Relaxed structures: Zn0.375Mg0.625S/Zn0.75Mg0.25S0.1875Se0.8125 on GaAs(110)

Each layer is strained to the substrate's lattice, and an alloy is one quasirandom cell.

Bulk Zn0.75Mg0.25S0.1875Se0.8125, strained in its (110) plane (4 Mg, 3 S, 13 Se and 12 Zn atoms), relaxed in r2SCAN+rVV10:
32
Lattice="7.9917 0 0 0 11.302 0 0 0 8.0245" pbc="T T T"
Mg 4 0.003 0.978
Se 1.922 4.226 1.033
Se 6.057 4.203 1.03
Se 6.059 9.818 1.034
Se 1.931 9.858 0.996
Zn 7.982 0.046 1.061
Mg 4.001 5.682 1.082
Zn 7.969 5.685 1.059
S 0.004 1.396 3.013
Se 3.995 1.517 2.994
Zn 1.906 2.797 3.015
Zn 6.09 2.782 3.014
S 7.928 6.984 3.009
Mg 1.97 8.338 3.037
Zn 6.029 8.359 3.02
S 4.064 7.065 3.08
Mg 3.999 0.02 5.013
Zn 7.975 0.052 4.956
Se 6.016 4.242 4.988
Se 1.985 4.274 4.98
Zn 4.022 5.67 4.961
Zn 7.976 5.683 4.957
Se 6.06 9.838 4.98
Se 1.926 9.887 5.036
Se 7.989 1.409 7.015
Se 3.999 1.551 7.014
Zn 1.957 2.891 7.01
Zn 6.039 2.88 7.015
Se 0.002 7.021 7.019
Se 3.999 7.098 6.97
Zn 1.963 8.477 7.014
Zn 6.036 8.474 7.01

A superlattice of the two layers (28 Mg, 38 S, 26 Se and 36 Zn atoms), relaxed in r2SCAN:
128
Lattice="7.9917 0 0 0 11.302 0 0 0 31.4884" pbc="T T T"
S 5.998 4.329 0.908
S 1.942 9.899 0.937
S 6.057 9.92 0.933
Zn 0.02 11.268 0.94
S 1.994 4.266 0.994
Zn 0.014 5.58 1.001
Zn 3.983 5.591 0.951
Mg 3.984 11.269 0.997
S 0.058 1.406 2.808
Mg 6.018 2.803 2.811
S 3.999 6.987 2.837
Mg 1.981 8.366 2.839
Mg 6.02 8.382 2.847
S 3.943 1.483 2.902
Zn 1.975 2.801 2.862
S 0.006 6.926 2.92
S 1.933 4.146 4.813
S 6.057 4.232 4.781
Zn 0.018 5.537 4.827
Mg 3.982 5.538 4.807
S 2.005 9.83 4.789
S 5.994 9.875 4.794
Mg 0.031 11.27 4.799
Mg 3.971 11.287 4.822
S 3.943 1.486 6.743
Mg 6.019 2.809 6.745
S 0.007 6.92 6.742
Mg 1.979 8.377 6.741
Mg 6.018 8.393 6.745
S 0.057 1.41 6.787
Zn 1.974 2.804 6.759
S 3.995 6.986 6.779
S 1.997 4.22 8.661
S 5.993 4.311 8.656
Zn 0.017 5.56 8.668
Zn 3.98 5.575 8.659
S 1.938 9.897 8.651
S 6.054 9.937 8.657
Zn 0.028 11.292 8.666
Mg 3.968 11.294 8.664
S 0.056 1.412 10.548
S 3.994 6.98 10.541
S 3.943 1.487 10.587
Zn 1.974 2.805 10.561
Mg 6.018 2.812 10.567
S 0.007 6.913 10.603
Mg 1.978 8.37 10.553
Mg 6.019 8.388 10.563
S 1.93 4.144 12.513
S 6.054 4.238 12.533
Zn 0.019 5.537 12.534
Mg 3.977 5.542 12.525
S 2.001 9.836 12.491
S 5.995 9.883 12.504
Mg 0.031 11.266 12.535
Mg 3.968 11.281 12.505
S 3.943 1.482 14.422
Zn 1.96 2.773 14.437
S 0.004 6.93 14.446
Mg 1.972 8.377 14.427
Mg 6.025 8.387 14.432
S 0.057 1.378 14.543
Mg 6.034 2.768 14.461
S 3.997 7.026 14.468
Mg 3.991 0.069 16.395
Se 1.938 4.217 16.441
Zn 0.011 0.101 16.53
Se 6.052 4.237 16.522
Mg 4.003 5.711 16.518
Zn 7.983 5.701 16.46
Se 1.939 9.898 16.465
Se 6.059 9.884 16.511
Se 3.997 1.55 18.437
S 7.936 7.016 18.427
S 0.002 1.444 18.485
Zn 1.909 2.838 18.467
Zn 6.086 2.832 18.509
S 4.055 7.102 18.517
Mg 1.969 8.387 18.501
Zn 6.028 8.399 18.484
Zn 7.977 0.087 20.415
Se 1.982 4.316 20.431
Zn 4.013 5.723 20.412
Zn 7.972 5.726 20.395
Se 6.062 9.87 20.447
Mg 4.006 0.051 20.458
Se 6.006 4.293 20.47
Se 1.929 9.926 20.502
Se 3.989 7.142 22.428
Se 7.983 1.448 22.475
Se 3.989 1.575 22.468
Zn 1.952 2.932 22.465
Zn 6.026 2.909 22.484
Se 7.99 7.058 22.473
Zn 1.953 8.522 22.484
Zn 6.03 8.51 22.478
Mg 3.997 0.05 24.477
Zn 7.973 0.079 24.542
Se 6.05 4.241 24.518
Se 1.929 4.262 24.522
Zn 7.97 5.716 24.54
Se 1.93 9.902 24.491
Se 6.047 9.857 24.527
Mg 4.005 5.725 24.557
S 7.989 1.435 26.492
Se 3.993 1.55 26.499
Zn 1.904 2.834 26.515
Zn 6.085 2.827 26.508
S 7.929 7.029 26.488
Mg 1.966 8.389 26.532
Zn 6.024 8.399 26.517
S 4.054 7.109 26.559
Zn 7.976 0.096 28.433
Zn 4.014 5.722 28.445
Zn 7.974 5.731 28.439
Mg 4.009 0.059 28.52
Se 1.983 4.316 28.482
Se 6.009 4.292 28.473
Se 1.932 9.924 28.544
Se 6.06 9.866 28.487
Se 7.989 1.479 30.471
Se 3.999 1.58 30.534
Zn 1.973 2.953 30.538
Zn 6.02 2.952 30.519
Se 0.006 7.058 30.514
Se 3.992 7.105 30.49
Zn 1.968 8.523 30.542
Zn 6.027 8.518 30.54
